Relaxed structures: amorphous Ge24Ag19Se37S20

A learned potential made each cell by melting and quenching, and DFT then relaxed it at 0 K.

A cell of the glass, with its volume free (Ag18Ge23S19Se36), relaxed in r2SCAN+rVV10:
96
Lattice="13.3453 0 0 0 13.3453 0 0 0 13.3453" pbc="T T T"
Se 1.574 4.634 0.412
Se 12.472 9.763 0.62
Se 10.935 13.198 0.623
S 4.878 2.904 0.693
Se 5.656 9.54 0.736
Ge 5.855 7.2 0.811
Se 3.192 12.359 0.886
Se 6.966 12.931 0.883
Se 8.588 2.835 0.967
Ag 2.601 1.957 1.086
Se 8.066 6.348 1.179
Ge 12.641 3.799 1.275
Ge 8.938 0.606 1.676
Ge 11.009 11.167 1.875
S 0.205 1.659 2.118
S 4.204 6.239 2.052
Se 12.25 7.93 2.134
Se 8.899 10.313 2.219
Ag 6.34 3.519 2.632
Ag 9.504 7.883 2.901
Ag 1.59 12.212 2.893
S 2.197 9.362 3.492
Ag 8.296 5.389 3.64
Se 12.878 4.705 3.728
Ge 13.32 9.22 3.827
Se 12.511 11.482 3.772
S 9.395 0.248 3.879
Se 2.846 3.027 3.897
Se 5.052 11.049 3.912
Ag 7.541 11.683 4.001
Ge 0.481 2.605 4.12
Ge 4.764 6.401 4.194
Se 6.027 1.11 4.392
Se 6.532 7.822 4.642
S 5.872 4.547 4.934
Ge 8.207 1.729 5.129
Se 9.428 3.716 5.286
S 2.507 12.962 5.31
Ge 4.594 2.739 5.449
S 2.904 6.286 5.433
Se 10.183 7.506 5.483
Ge 2.272 8.417 5.524
S 12.726 1.383 5.669
S 0.053 8.306 5.882
Ge 4.194 11.515 5.957
Ag 12.037 5.826 6.288
Se 7.924 10.292 6.325
Ag 7.881 6.294 6.477
Ge 0.786 13.334 6.717
S 10.969 11.526 6.785
Ge 10.122 9.442 6.87
Ag 5.715 8.204 7.131
S 8.5 0.913 7.218
Se 3.36 9.639 7.238
S 0.156 4.303 7.544
S 4.476 2.383 7.622
Ge 7.582 12.234 7.63
Se 12.993 11.45 7.666
Se 5.236 12.465 7.904
Ag 11.146 3.594 8.007
Ag 6.871 2.837 8.29
Se 8.753 4.641 8.371
Se 5.269 5.797 8.475
Ge 3.295 4.245 8.64
Se 1.562 1.036 8.749
S 11.067 1.197 8.988
S 10.386 8.676 8.952
Se 1.494 7.432 9.388
Ge 0.515 5.245 9.529
Se 6.553 8.734 9.625
S 8.341 11.899 9.703
Ge 8.695 9.678 10.038
Ge 12.869 0.734 10.085
Ag 2.513 12.419 10.08
Se 11.64 5.597 10.228
Ag 9.136 1.239 10.419
Ge 6.483 6.46 10.388
Se 3.626 3.171 10.831
Se 8.48 5.267 10.756
Se 6.692 1.584 10.937
Se 3.996 10.596 10.902
S 13.142 12.074 11.038
Ag 5.548 12.625 10.985
Ag 3.222 7.103 11.274
Ge 0.285 8.726 11.307
Ge 1.486 3.924 11.474
Ag 11.02 11.213 11.776
Se 13.331 2.09 11.995
S 5.22 6.077 12.232
Se 12.228 6.756 12.211
Se 8.973 9.81 12.317
Ag 9.615 7.283 12.462
Ag 1.307 13.202 12.793
Ge 3.462 10.191 13.181
Ge 6.58 1.774 13.305
Se 1.981 8.326 13.31

A cell of the glass, with its volume free (Ag20Ge25S21Se38), relaxed in r2SCAN+rVV10:
104
Lattice="13.7515 0 0 0 13.7515 0 0 0 13.7515" pbc="T T T"
Ag 4.585 8.919 0.113
Ge 12.786 5.309 0.266
Se 5.254 4.94 0.371
Ag 1.54 5.759 0.493
Se 2.317 10.152 0.469
Se 12.143 2.858 0.597
S 10.961 6.731 0.566
S 10.391 11.766 0.874
Ge 8.439 3.155 1.159
Ge 8.819 13.217 1.494
Se 0.892 13.727 1.532
S 5.089 1.338 1.763
Se 2.072 3.648 2.04
Ge 0.162 2.241 2.058
Ge 6.049 3.462 2.107
Se 6.203 8.9 2.211
Se 13.024 9.675 2.21
Ag 7.587 6.735 2.495
Ge 11.576 7.691 2.473
Se 9.491 1.477 2.6
Se 2.56 7.39 2.559
S 7.103 12.231 2.591
Se 9.267 4.762 2.784
Ge 10.999 10.847 2.844
Ag 2.897 1.023 2.924
Se 9.702 8.915 3.334
S 3.504 11.069 3.399
Se 6.126 0.198 3.477
Ge 4.291 8.913 3.491
Se 12.708 6.153 3.863
S 4.851 4.239 4.037
Ag 0.676 8.544 4.145
Se 13.216 2.123 4.329
Se 11.116 12.603 4.344
Ge 8.117 3.235 4.411
Ge 3.425 6.045 4.362
S 3.098 0.448 5.338
Se 8.401 6.72 5.326
Ge 2.693 11.935 5.293
Ag 10.718 5.439 5.413
S 4.504 7.739 5.404
S 0.463 12.156 5.382
Ge 0.831 0.645 5.599
S 1.921 5.104 5.72
Ag 6.47 5.191 5.687
Se 10.062 2.835 5.961
Ag 12.366 7.671 5.995
S 7.427 10.077 6.061
Ag 10.845 11.038 6.311
Ag 9.867 0.128 6.413
Se 1.047 8.757 6.703
Se 6.211 13.613 6.861
S 3.604 10.828 6.982
Ge 8.527 8.336 7.054
Ge 1.729 6.598 7.415
Se 0.412 1.732 7.65
Se 10.767 8.851 7.581
Ge 7.362 11.624 7.649
S 4.207 2.841 7.653
Ge 12.039 0.558 7.812
Ge 5.204 4.917 7.825
Ge 4.539 12.468 8.14
Ge 9.185 3.042 8.289
S 9.721 5.271 8.523
Se 13.602 5.54 8.508
Se 9.306 12.404 8.58
Se 3.677 6.709 8.723
Ag 0.073 9.812 8.897
Ag 7.843 0.959 9.12
Se 7.257 8.058 9.059
Se 2.78 13.605 9.192
S 5.924 11.268 9.404
Se 12.511 12.369 9.416
Se 11.419 2.33 9.483
Ge 3.884 1.964 9.648
S 6.337 4.503 9.794
Ge 8.03 5.956 9.795
S 2.072 10.269 10.413
Se 12.097 8.552 10.499
Ge 13.398 6.49 10.682
Se 2.28 3.296 10.756
Se 5.793 1.224 10.862
Ag 4.521 9.79 11.028
Se 10.048 1.299 11.156
Ag 3.869 5.319 11.21
Se 0.026 13.479 11.21
Ag 3.238 12.347 11.578
S 12.374 4.817 11.743
Ge 11.444 12.778 11.713
S 8.757 5.841 11.908
Se 1.651 7.016 11.91
Se 5.37 7.433 11.872
Ag 13.585 2.402 11.985
Ag 5.808 3.285 12.326
Ge 1.311 9.429 12.293
Ag 9.068 3.41 12.392
S 7.404 12.017 12.458
Se 12.68 9.543 12.568
S 7.998 0.077 13.21
Ag 4.586 0.542 13.151
Se 1.879 0.585 13.223
Se 5.309 11.631 13.164
Ag 2.793 3.245 13.311
Ge 7.122 6.782 13.444

A cell of the glass, with its volume free (Ag18Ge23S19Se36), relaxed in r2SCAN+rVV10:
96
Lattice="13.477 0 0 0 13.477 0 0 0 13.477" pbc="T T T"
Ge 7.034 2.377 0.229
Ge 4.591 13.454 0.393
Ag 1.822 11.223 0.452
Se 1.723 3.558 0.647
Se 10.286 12.241 0.587
Se 3.862 7.595 0.698
Ag 11.266 6.918 0.771
Ag 11.813 0.844 0.908
Ag 8.388 7.693 1.069
Ge 5.331 9.364 1.107
Ag 1.445 8.469 1.184
Ge 9.437 3.719 1.346
Ge 3.939 3.39 1.425
S 11.552 3.213 1.591
Se 4.115 11.418 1.645
Se 0.769 13.394 1.666
Se 12.44 9.06 1.766
S 7.813 2.47 2.316
Se 4.519 1.29 2.38
Se 9.372 5.855 2.426
S 0.857 6.154 2.769
Ge 9.676 12.202 2.932
Ag 11.961 5.348 3.145
Se 7.325 12.506 3.114
S 4.265 4.754 3.161
Se 6.089 8.592 3.294
Ag 2.265 0.709 3.697
S 9.709 10.061 3.739
Se 10.962 0.559 3.773
Se 2.289 9.536 3.905
Ge 2.204 4.745 4.018
Ge 7.473 10.365 4.107
Ge 1.131 7.622 4.509
Se 1.041 2.856 4.591
Ge 0.597 11.904 4.69
Se 12.435 8.021 5.316
Ag 4.456 9.456 5.31
Se 5.526 1.631 5.534
S 11.756 4.403 5.489
S 8.612 3.19 5.73
Se 2.892 12.495 5.704
Se 8.749 7.055 5.805
Se 2.401 6.199 5.947
Ag 3.116 2.359 6.097
Ge 11.037 0.496 6.215
Se 12.842 10.191 6.24
Ge 9.829 4.964 6.345
Se 6.699 10.268 6.315
Ag 10.206 10.347 6.289
S 5.58 5.226 6.488
Ag 6.16 12.804 6.48
Se 13.257 13.368 6.565
Se 9.068 12.708 6.746
Ge 6.632 3.261 6.755
Ag 0.115 5.202 6.934
Se 3.624 9.042 7.767
Ge 2.802 0.003 7.961
Ag 1.099 9.378 8.099
Ge 8.71 7.222 8.171
Se 10.874 1.741 8.378
S 2.252 2.056 8.473
S 9.29 9.415 8.519
Se 9.962 5.294 8.705
Ge 5.593 5.35 8.72
Se 4.977 12.916 8.845
Ge 9.852 13.095 9.028
Se 6.526 3.214 9.156
S 12.649 8.191 9.224
Ag 13.344 1.78 9.258
Ge 3.765 10.873 9.303
Se 1.601 11.925 9.307
S 0.055 4.702 9.37
Se 6.73 7.327 9.435
S 11.669 11.808 9.478
Se 3.507 6.08 9.573
Ge 11.071 9.683 9.852
S 8.28 13.29 10.448
Ge 12.774 6.37 10.684
Ge 2.025 4.442 10.812
Se 4.269 10.168 11.423
Ag 4.264 7.523 11.562
S 13.187 1.443 11.869
Se 10.883 5.792 11.907
Ag 1.843 9.122 11.851
Ag 8.536 11.366 11.871
Se 10.213 9.246 12.019
Se 0.1 11.085 12.042
Se 1.146 6.551 12.119
S 3.188 0.514 12.227
Ag 12.063 3.56 12.459
S 8.783 3.305 12.676
S 6.631 0.254 13.029
Se 7.222 9.462 13.246
Ge 1.377 1.306 13.32
S 5.368 3.825 13.255
Ge 11.848 10.383 13.423

A cell of the glass, with its volume free (Ag20Ge25S21Se38), relaxed in r2SCAN+rVV10:
104
Lattice="13.7375 0 0 0 13.7375 0 0 0 13.7375" pbc="T T T"
Se 6.659 0.822 0.082
Ge 5.202 5.837 0.109
Se 11.109 4.244 0.438
Se 5.138 8.224 0.487
Se 10.269 13.641 0.666
Se 3.18 12.174 0.915
S 12.087 1.145 0.986
S 13.735 11.511 1.126
Ge 5.331 12.938 1.254
Ag 7.214 4.917 1.449
Ag 10.476 10.001 1.363
Ag 0.481 3.422 1.515
Se 8.974 7.875 1.564
Se 7.059 11.256 1.563
Se 1.703 8.586 1.873
Ge 13.291 13.442 2.155
Se 9.612 4.454 2.367
Se 1.417 1.147 2.616
Se 3.266 5.335 2.675
Ge 10.205 12.12 2.719
Ag 3.526 10.398 2.902
Se 9.342 2.144 3.104
Se 5.803 3.279 3.054
Se 13.473 5.462 3.2
Se 12.155 8.721 3.182
Ge 0.253 10.383 3.169
S 5.33 0.017 3.408
Ge 1.706 6.907 3.543
Se 6.432 6.991 3.558
Ge 6.78 12.056 3.766
S 12.106 12.793 3.933
Ge 5.031 5.197 4.263
S 8.738 13.113 4.324
Ge 7.575 2.676 4.566
Se 8.579 9.759 4.82
Ge 0.767 1.428 4.934
Ag 3.443 12.511 4.949
S 12.433 2.349 4.997
Se 5.275 10.566 4.98
Ge 10.784 8.89 5.091
Ge 13.635 4.204 5.232
Ge 7.876 7.534 5.382
Ag 1.505 10.391 5.398
S 1.929 7.769 5.535
S 1.879 3.257 5.583
Se 10.082 6.68 5.661
S 8.103 4.395 5.913
Se 1.338 13.27 6.156
Se 6.605 1.399 6.318
Ag 4.19 8.092 6.432
Se 4.459 4.857 6.542
Ag 9.944 12.974 6.602
S 13.026 5.657 6.832
Se 11.355 10.39 6.845
Ag 5.393 12.106 7.091
Ge 6.406 3.648 7.206
Se 6.56 7.564 7.308
S 13.533 10.202 7.331
S 7.914 11.99 7.695
S 11.784 0.361 7.76
Ag 8.021 9.585 8.216
Se 3.178 10.002 8.39
Ag 13.648 7.985 8.471
Se 4.451 0.112 8.723
Ge 12.561 4.588 8.761
Ag 13.238 12.361 8.82
Se 10.339 3.767 8.94
S 0.397 3.045 9.108
S 2.198 6.352 9.106
Ge 10.811 1.433 9.382
Se 6.453 3.875 9.519
Se 9.475 7.803 9.514
Ge 5.493 10.061 9.578
Ge 2.016 13.282 9.596
Ag 4.209 5.041 9.768
Ag 7.24 6.414 9.783
Ge 8.117 12.716 9.779
S 8.676 1.132 9.952
Ge 2.965 8.23 9.966
Se 12.491 6.346 10.302
Se 10.169 11.651 10.545
S 5.08 7.988 10.593
Ge 5.758 13.193 10.605
Ge 13.313 9.607 10.733
Ge 0.028 2.316 11.225
Ag 1.15 5.513 11.237
Ge 9.683 9.389 11.191
S 11.77 1.323 11.405
Se 13.674 11.959 11.397
Se 2.093 1.195 11.478
S 4.826 11.399 11.533
Ag 10.637 4.647 11.594
Se 1.76 8.986 11.889
Se 5.405 1.384 11.951
Ag 2.501 12.032 11.986
S 7.747 9.758 12.241
Se 3.461 4.864 12.625
Se 7.408 5.802 12.554
Se 11.547 8.989 12.696
S 0.021 3.924 12.773
Ag 11.489 11.77 13.082
Ag 2.175 6.967 13.508
Ge 7.425 8.01 13.591
Ag 10.728 6.682 13.682

A cell of the glass, with its volume free (Ag18Ge23S19Se36), relaxed in r2SCAN+rVV10:
96
Lattice="13.3302 0 0 0 13.3302 0 0 0 13.3302" pbc="T T T"
S 3.924 0.299 0.219
Ag 2.498 6.171 0.446
Se 11.208 2.445 0.501
Se 7.469 5.511 0.456
S 4.265 10.152 0.724
S 7.72 0.469 0.776
Se 0.387 12.71 1.031
Se 9.493 9.508 1.289
Ge 9.592 1.284 1.699
S 11.648 6.627 1.675
Se 6.189 7.168 1.686
Ge 2.247 0.731 1.852
Ag 0.134 3.492 1.881
Se 1.176 9.108 2.28
Ge 5.943 0.252 2.398
Se 5.528 2.79 2.474
S 10.32 12.75 2.741
Ag 5.507 10.753 2.775
Se 1.668 5.482 2.898
Ge 8.111 8.521 2.86
Ge 12.468 13.149 3.015
Ge 13.309 7.137 3.058
Ag 2.735 2.819 3.21
Ag 11.113 9.814 3.285
Se 9.005 2.858 3.443
Se 3.101 12.293 3.432
Se 8.74 6.27 3.513
Se 13.005 1.966 3.937
Ge 1.507 10.619 4.068
Se 4.464 7.415 4.178
Se 7.37 10.124 4.393
S 6.496 0.309 4.83
Ge 5.709 2.392 4.791
Se 12.762 11.57 4.787
Ge 10.833 2.526 4.907
Se 12.011 7.998 4.991
Ag 6.391 6.007 5.127
Ag 3.59 5.079 5.17
Ge 10.145 6.515 5.418
S 3.658 2.686 5.619
Ag 4.277 12.933 5.838
Se 7.289 3.75 5.991
Se 11.522 4.575 5.964
S 2.572 10.192 5.991
Ge 3.311 8.084 6.085
S 1.58 6.621 6.207
Ag 6.844 8.52 6.399
Se 10.38 0.909 6.555
S 0.585 2.301 7.213
Se 8.861 7.056 7.243
Se 7.521 12.794 7.717
S 2.742 13.039 7.813
Se 4.726 7.888 7.935
Se 6.216 3.175 8.05
Ge 12.184 1.3 8.145
Ag 4.499 5.13 8.211
Se 5.99 11.073 8.237
Ge 1.079 6.895 8.39
Ge 2.542 2.044 8.494
Ag 10.543 4.417 8.486
Se 12.628 12.32 8.668
S 1.014 9.135 8.819
Se 10.238 9.617 8.901
S 12.27 6.589 9.034
Ge 8.128 4.215 9.344
Ge 4.251 12.373 9.281
Se 2.352 5.436 9.649
Ge 12.294 8.765 9.732
Se 8.65 13.158 9.737
Ge 10.566 11.776 9.829
Se 11.462 2.427 10.06
Ag 0.195 4.014 10.107
Se 6.757 6.114 10.118
Ag 3.488 8.622 10.212
S 5.294 0.81 10.267
Se 1.545 1.392 10.901
S 3.337 11.107 10.9
Ag 0.813 11.974 10.916
Se 7.69 2.903 11.455
Ge 3.751 1.602 11.71
S 10.671 6.202 11.715
Se 7.125 9.478 11.74
Ge 6.165 4.691 11.883
Se 12.662 9.555 12.021
S 4.173 7.073 12.143
Se 10.792 11.906 12.141
Ag 12.356 0.701 12.172
S 4.076 3.799 12.167
S 0.703 7.755 12.338
Ge 5.192 11.66 12.441
Ag 9.726 4.089 12.531
Ag 9.061 7.812 12.604
Se 0.579 4.359 12.788
Ge 12.506 6.211 12.952
Ge 5.482 8.533 13.103
Ag 8.209 11.494 13.216

A cell of the glass, with its volume free (Ag20Ge25S21Se38), relaxed in r2SCAN+rVV10:
104
Lattice="13.7256 0 0 0 13.7256 0 0 0 13.7256" pbc="T T T"
Ag 11.586 4.384 0.249
S 6.57 8.875 0.23
Ge 8.994 12.122 0.163
Se 0.545 12.694 0.178
Ge 8.037 7.228 0.282
Ge 4.272 1.782 0.362
Ge 1.044 1.247 0.708
Se 4.474 4.385 0.733
Ge 6.815 4.527 0.857
Ag 6.648 11.437 0.874
Ag 2.242 10.594 1.05
S 12.93 2.229 1.309
S 7.684 2.612 1.47
Se 3.186 8.117 1.457
S 13.315 8.481 1.528
Ge 11.243 7.516 1.877
S 9.885 13.491 1.991
S 2.756 1.078 2.183
Se 1.115 5.015 2.217
Ag 4.154 12.386 2.172
Ag 12.307 13.631 2.229
Ag 9.577 3.978 2.27
S 7.562 6.197 2.262
S 11.547 5.449 2.465
Ge 1.313 7.357 2.638
Ag 5.65 8.089 2.56
Ag 3.527 3.423 2.949
S 9.953 8.824 3.116
S 7.596 11.023 3.316
Ag 13.691 10.072 3.565
Se 0.254 12.585 3.879
Ge 9.004 12.72 3.861
Ag 2.795 10.252 4.135
Ge 0.713 4.311 4.439
S 10.434 2.938 4.583
Ge 11.479 9.316 4.74
Se 4.312 12.243 4.663
S 13.694 2.257 4.821
Se 1.529 8.121 4.834
Se 7.526 0.573 4.872
Se 6.552 3.984 4.956
Ge 6.126 10.837 5.04
Se 5.188 8.63 5.111
S 2.787 3.901 5.256
Se 9.749 6.33 5.511
Se 10.363 11.524 5.489
Ge 8.438 2.654 5.591
S 13.257 5.655 5.775
Ge 12.639 12.45 5.757
Se 7.259 7.606 5.934
Ge 11.286 4.566 5.988
Se 2.281 0.064 6.44
Ge 1.612 2.264 6.403
S 10.721 7.991 6.614
Ge 6.401 5.531 6.788
Se 7.32 11.2 7.086
Se 12.137 0.548 7.186
Se 4.097 5.857 7.233
Se 13.301 10.776 7.318
S 5.473 0.81 7.638
Ge 8.929 3.185 7.953
S 11.084 3.836 8.082
Ag 8.727 8.967 8.054
S 3.562 11.349 8.059
Ge 3.516 0.003 8.533
Se 1.361 3.156 8.545
Ge 5.609 10.884 8.741
Ge 12.364 12.47 8.734
Se 7.475 4.861 8.791
Se 1.657 7.659 8.842
Se 8.971 1.225 9.241
Ge 3.916 7.092 9.27
Ge 6.648 0.768 9.517
Se 10.207 11.869 9.464
Ag 3.721 3.574 9.625
Se 5.687 8.696 9.702
Se 12.291 8.551 10.026
Ag 1.95 1.206 10.245
Ag 2.31 11.452 10.211
Se 0.195 4.964 10.49
Se 6.562 12.231 10.465
Se 0.056 12.88 10.546
Se 8.831 8.725 10.691
Se 5.674 2.233 11.049
Ge 0.749 8.238 11.008
Ge 10.699 10.099 10.958
Se 4.414 5.737 11.065
Ag 10.619 6.629 11.11
Se 12.721 3.136 11.205
Ag 4.107 13.596 11.414
Se 10.536 4.068 11.646
Se 2.094 9.777 12.113
Ag 4.703 9.007 12.229
S 8.903 0.123 12.495
Se 0.412 6.349 12.498
Ge 12.227 13.324 12.564
Se 2.243 2.327 12.665
S 7.612 5.458 12.688
Ag 3.064 6.679 13.031
Se 11.359 10.968 13.108
Ag 6.494 0.562 13.238
Ag 9.524 2.398 13.42
Se 4.378 11.904 13.446
S 10.205 7.758 13.613
